Relaxed structures: R-3m PtTe(0001) on Cmcm Y3Ge4(001)

6 cells of PtTe(0001) on 4 of Y3Ge4(001), with [1-210] along [100]; the film is strained by +3.4% and +2.7% in the plane and −3.5% along its normal. The learned potential PET-MAD placed the film on the substrate, for up to three pairs of terminations. DFT then relaxed up to 6 Å on each side of the interface, with the rest of the substrate held and the rest of the film rigid, and the same atoms of each slab alone.

The interface (32 Ge, 24 Pt, 24 Te and 24 Y atoms), relaxed in r2SCAN+rVV10:
104
Lattice="4.0664 0 0 0 21.2669 0 0 0 38.4" pbc="T T F"
Ge 2.034 4.736 6.504
Ge 0.001 10.053 6.504
Ge 2.034 15.37 6.504
Ge 0.001 20.686 6.504
Y 2.034 1.754 7.605
Y 0.001 7.071 7.605
Y 2.034 12.387 7.605
Y 0.001 17.704 7.605
Ge 4.062 4.052 7.843
Ge 2.029 9.369 7.843
Ge 4.062 14.686 7.843
Ge 2.029 20.003 7.843
Ge 0.003 2.366 9.765
Ge 2.036 7.683 9.765
Ge 0.003 13 9.765
Ge 2.036 18.317 9.765
Y 2.032 4.817 9.864
Y 4.065 10.134 9.864
Y 2.032 15.45 9.864
Y 4.065 20.767 9.864
Ge 0 4.041 11.817
Ge 2.033 9.358 11.817
Ge 0 14.674 11.817
Ge 2.033 19.991 11.817
Y 2.033 1.802 11.991
Y 0 7.119 11.991
Y 2.033 12.435 11.991
Y 0 17.752 11.991
Ge 0 0 13.365
Ge 2.033 5.317 13.365
Ge 0 10.633 13.365
Ge 2.033 15.95 13.365
Y 2.033 8.819 14.73
Y 0 14.131 14.721
Y 2.033 19.455 14.733
Y 0 3.465 14.777
Ge 0 6.543 14.905
Ge 2.033 11.91 14.909
Ge 0 17.225 14.892
Ge 2.034 1.261 14.974
Y 2.034 16.406 16.848
Y 0.001 0.468 16.945
Ge 4.066 8.241 16.85
Y 0 11.166 16.885
Y 2.033 5.797 16.95
Ge 2.033 13.522 17.001
Ge 0.001 18.82 16.96
Ge 2.034 2.899 17.163
Ge 0.001 17.138 18.821
Ge 2.034 1.027 18.908
Ge 4.066 6.637 18.949
Y 2.033 8.759 18.927
Ge 2.034 11.953 18.942
Y 0.001 14.15 19.313
Y 2.034 19.154 19.288
Y 0.001 3.487 19.355
Te 2.036 2.096 21.435
Te 2.035 16.025 21.351
Te 0.002 19.842 21.501
Te 0.005 5.633 21.729
Te 0.004 12.466 21.819
Te 2.039 9.09 21.918
Pt 2.035 18.515 22.537
Pt 0.003 0.883 22.714
Pt 0.002 14.959 22.669
Pt 2.038 4.439 22.819
Pt 0.005 7.919 23.066
Pt 2.037 11.417 23.065
Pt 0.002 17.386 24
Pt 2.037 20.9 24.088
Pt 0.005 3.19 24.2
Pt 2.036 13.871 24.22
Pt 2.038 6.692 24.412
Pt 0.004 10.24 24.494
Te 2.035 16.283 25.25
Te 2.038 1.971 25.292
Te 0.003 19.714 25.269
Te 0.005 5.485 25.546
Te 0.003 12.709 25.482
Te 2.037 9.02 25.634
Te 0.004 0.768 28.191
Te 2.037 4.313 28.191
Te 0.004 7.857 28.191
Te 2.037 11.402 28.191
Te 0.004 14.946 28.191
Te 2.037 18.491 28.191
Pt 0.005 3.124 29.37
Pt 2.038 6.669 29.37
Pt 0.005 10.213 29.37
Pt 2.038 13.758 29.37
Pt 0.005 17.302 29.37
Pt 2.038 20.847 29.37
Pt 2.039 1.939 30.817
Pt 0.006 5.483 30.817
Pt 2.039 9.028 30.817
Pt 0.006 12.572 30.817
Pt 2.039 16.117 30.817
Pt 0.006 19.661 30.817
Te 0.006 0.75 31.965
Te 2.039 4.295 31.965
Te 0.006 7.839 31.965
Te 2.039 11.383 31.965
Te 0.006 14.928 31.965
Te 2.039 18.472 31.965

The strained slab of R-3m PtTe(0001) alone (24 Pt and 24 Te atoms), relaxed in r2SCAN+rVV10:
48
Lattice="4.0664 0 0 0 21.2669 0 0 0 24" pbc="T T F"
Te 2.039 1.974 6.851
Te 0.006 5.518 6.851
Te 2.04 9.062 6.851
Te 0.007 12.607 6.851
Te 2.039 16.152 6.851
Te 0.006 19.696 6.851
Pt 0.005 0.781 8.01
Pt 2.039 4.325 8.01
Pt 0.007 7.869 8.01
Pt 2.04 11.414 8.01
Pt 0.006 14.959 8.01
Pt 2.039 18.503 8.009
Pt 0.006 3.139 9.436
Pt 2.04 6.683 9.436
Pt 0.007 10.228 9.436
Pt 2.04 13.772 9.436
Pt 0.006 17.317 9.436
Pt 2.039 20.862 9.436
Te 2.039 1.946 10.616
Te 0.007 5.49 10.616
Te 2.04 9.034 10.616
Te 0.006 12.578 10.616
Te 2.039 16.123 10.616
Te 0.006 19.668 10.616
Te 0.011 0.785 13.343
Te 2.044 4.329 13.343
Te 0.011 7.874 13.343
Te 2.044 11.418 13.343
Te 0.011 14.963 13.343
Te 2.044 18.507 13.343
Pt 0.012 3.141 14.521
Pt 2.045 6.685 14.521
Pt 0.012 10.23 14.521
Pt 2.045 13.774 14.521
Pt 0.012 17.319 14.521
Pt 2.045 20.863 14.521
Pt 2.046 1.955 15.969
Pt 0.013 5.5 15.969
Pt 2.046 9.044 15.969
Pt 0.013 12.589 15.969
Pt 2.046 16.133 15.969
Pt 0.013 19.677 15.969
Te 0.013 0.766 17.116
Te 2.046 4.311 17.116
Te 0.013 7.855 17.116
Te 2.046 11.4 17.116
Te 0.013 14.944 17.116
Te 2.046 18.489 17.116

The interface (32 Ge, 24 Pt, 24 Te and 24 Y atoms), relaxed in r2SCAN+rVV10:
104
Lattice="4.0664 0 0 0 21.2669 0 0 0 38.4" pbc="T T F"
Ge 0.001 2.484 6.692
Ge 2.034 7.801 6.692
Ge 0.001 13.118 6.692
Ge 2.034 18.434 6.692
Y 2.033 4.714 6.758
Y 0 10.031 6.758
Y 2.033 15.347 6.758
Y 0 20.664 6.758
Ge 4.065 3.986 8.746
Ge 2.032 9.303 8.746
Ge 4.065 14.62 8.746
Ge 2.032 19.936 8.746
Y 2.034 1.742 8.914
Y 0.001 7.059 8.914
Y 2.034 12.376 8.914
Y 0.001 17.692 8.914
Ge 2.033 5.274 10.266
Ge 0 10.59 10.266
Ge 2.033 15.907 10.266
Ge 0 21.224 10.266
Y 0 3.515 11.678
Y 2.033 8.832 11.678
Y 0 14.148 11.678
Y 2.033 19.465 11.678
Ge 2.033 1.276 11.852
Ge 0 6.592 11.852
Ge 2.033 11.909 11.852
Ge 0 17.226 11.852
Y 0 0.484 13.856
Ge 2.033 2.901 13.856
Y 2.033 5.801 13.856
Ge 0 8.218 13.856
Y 0 11.118 13.856
Ge 2.033 13.535 13.856
Y 2.033 16.435 13.856
Ge 0 18.851 13.856
Ge 2.033 1.257 15.806
Ge 0 6.635 15.811
Ge 2.033 11.939 15.852
Ge 4.066 17.27 15.86
Y 0 3.511 15.978
Y 2.033 8.847 15.997
Y 4.066 14.13 15.97
Y 2.033 19.425 16.087
Ge 4.065 0.042 17.373
Ge 2.031 16.002 17.373
Ge 2.034 5.031 17.661
Ge 4.066 10.551 17.65
Y 2.033 1.849 18.681
Y 0.002 7.028 18.756
Y 2.03 12.552 18.846
Ge 4.063 14.899 18.791
Ge 2.034 9.348 18.923
Ge 0.001 4.023 18.986
Y 4.062 17.783 19.027
Ge 2.03 20.22 18.996
Te 2.024 16.545 21.219
Te 4.057 12.875 21.286
Te 4.054 20.145 21.316
Te 2.019 9.406 21.604
Te 2.017 2.467 21.665
Te 4.048 5.951 21.661
Pt 2.023 14.175 22.433
Pt 4.057 17.728 22.392
Pt 2.021 0.042 22.662
Pt 4.052 10.631 22.687
Pt 2.016 7.08 22.839
Pt 4.051 3.606 22.865
Pt 4.056 15.359 23.841
Pt 2.023 18.857 23.874
Pt 2.019 11.876 24.02
Pt 4.053 1.179 24.135
Pt 4.049 8.314 24.204
Pt 2.018 4.753 24.272
Te 4.053 13.067 25.141
Te 2.023 16.502 25.059
Te 4.056 20.006 25.12
Te 2.016 9.546 25.305
Te 2.02 2.349 25.368
Te 4.051 5.966 25.415
Te 2.018 0.049 28.006
Te 4.051 3.593 28.006
Te 2.018 7.138 28.006
Te 4.051 10.682 28.006
Te 2.018 14.227 28.006
Te 4.051 17.771 28.006
Pt 4.053 1.237 29.185
Pt 2.019 4.781 29.185
Pt 4.053 8.326 29.185
Pt 2.019 11.87 29.185
Pt 4.053 15.415 29.185
Pt 2.019 18.959 29.185
Pt 2.021 2.423 30.632
Pt 4.054 5.967 30.632
Pt 2.021 9.512 30.632
Pt 4.054 13.056 30.632
Pt 2.021 16.601 30.632
Pt 4.054 20.145 30.632
Te 2.021 0.067 31.78
Te 4.054 3.611 31.78
Te 2.021 7.156 31.78
Te 4.054 10.7 31.78
Te 2.021 14.245 31.78
Te 4.054 17.789 31.78

The interface (32 Ge, 24 Pt, 24 Te and 24 Y atoms), relaxed in r2SCAN+rVV10:
104
Lattice="4.0664 0 0 0 21.2669 0 0 0 38.4" pbc="T T F"
Y 2.035 1.813 6.725
Ge 4.063 3.953 6.731
Y 0.002 7.129 6.725
Ge 2.03 9.269 6.731
Y 2.035 12.446 6.725
Ge 4.063 14.586 6.731
Y 0.002 17.763 6.725
Ge 2.03 19.903 6.731
Ge 0.002 2.357 8.756
Y 2.033 4.748 8.785
Ge 2.035 7.674 8.756
Y 0 10.065 8.785
Ge 0.002 12.99 8.756
Y 2.033 15.382 8.785
Ge 2.035 18.307 8.756
Y 0 20.699 8.785
Ge 4.066 4.021 10.815
Ge 2.032 9.338 10.815
Ge 4.066 14.655 10.815
Ge 2.032 19.972 10.815
Y 2.034 1.777 10.962
Y 0.001 7.093 10.962
Y 2.034 12.41 10.962
Y 0.001 17.727 10.962
Ge 0 0 12.345
Ge 2.033 5.317 12.345
Ge 0 10.633 12.345
Ge 2.033 15.95 12.345
Y 0 3.515 13.719
Y 2.033 8.832 13.719
Y 0 14.148 13.719
Y 2.033 19.465 13.719
Ge 2.033 1.276 13.893
Ge 0 6.592 13.893
Ge 2.033 11.909 13.893
Ge 0 17.226 13.893
Y 4.023 0.458 15.81
Y 0.044 11.092 15.81
Ge 1.969 2.926 15.923
Y 2.006 5.816 15.861
Ge 0.044 8.217 15.918
Ge 2.098 13.56 15.923
Y 2.061 16.45 15.861
Ge 4.022 18.85 15.918
Ge 1.905 1.315 17.883
Ge 2.163 11.948 17.883
Ge 3.995 6.63 18.025
Ge 0.072 17.264 18.025
Y 3.925 3.455 18.203
Y 2.079 8.859 18.161
Y 0.142 14.089 18.203
Y 1.988 19.492 18.161
Ge 3.935 0.318 19.01
Ge 0.133 10.951 19.011
Ge 1.932 5.474 19.106
Ge 2.135 16.109 19.106
Te 3.307 2.62 21.354
Te 2.829 9.655 21.38
Te 0.764 13.254 21.355
Te 1.242 20.288 21.379
Te 1.143 6.111 21.634
Te 2.929 16.744 21.635
Pt 1.249 1.407 22.555
Pt 0.81 8.524 22.593
Pt 2.822 12.04 22.556
Pt 3.261 19.158 22.593
Pt 3.144 4.882 22.712
Pt 0.928 15.515 22.713
Pt 3.271 0.225 23.989
Pt 0.8 10.858 23.99
Pt 1.124 3.701 24.079
Pt 2.873 7.322 24.051
Pt 2.947 14.335 24.08
Pt 1.199 17.956 24.051
Te 3.159 2.526 25.221
Te 0.853 6.099 25.236
Te 2.832 9.686 25.186
Te 0.913 13.159 25.221
Te 3.219 16.733 25.237
Te 1.239 20.32 25.185
Te 1.019 1.36 27.98
Te 3.052 4.904 27.98
Te 1.019 8.449 27.98
Te 3.052 11.993 27.98
Te 1.019 15.538 27.98
Te 3.052 19.082 27.98
Pt 3.053 0.171 29.158
Pt 1.02 3.716 29.158
Pt 3.053 7.26 29.158
Pt 1.02 10.805 29.158
Pt 3.053 14.349 29.158
Pt 1.02 17.894 29.158
Pt 3.054 2.53 30.605
Pt 1.021 6.075 30.605
Pt 3.054 9.619 30.605
Pt 1.021 13.164 30.605
Pt 3.054 16.708 30.605
Pt 1.021 20.253 30.605
Te 1.022 1.341 31.753
Te 3.055 4.886 31.753
Te 1.022 8.43 31.753
Te 3.055 11.975 31.753
Te 1.022 15.519 31.753
Te 3.055 19.064 31.753
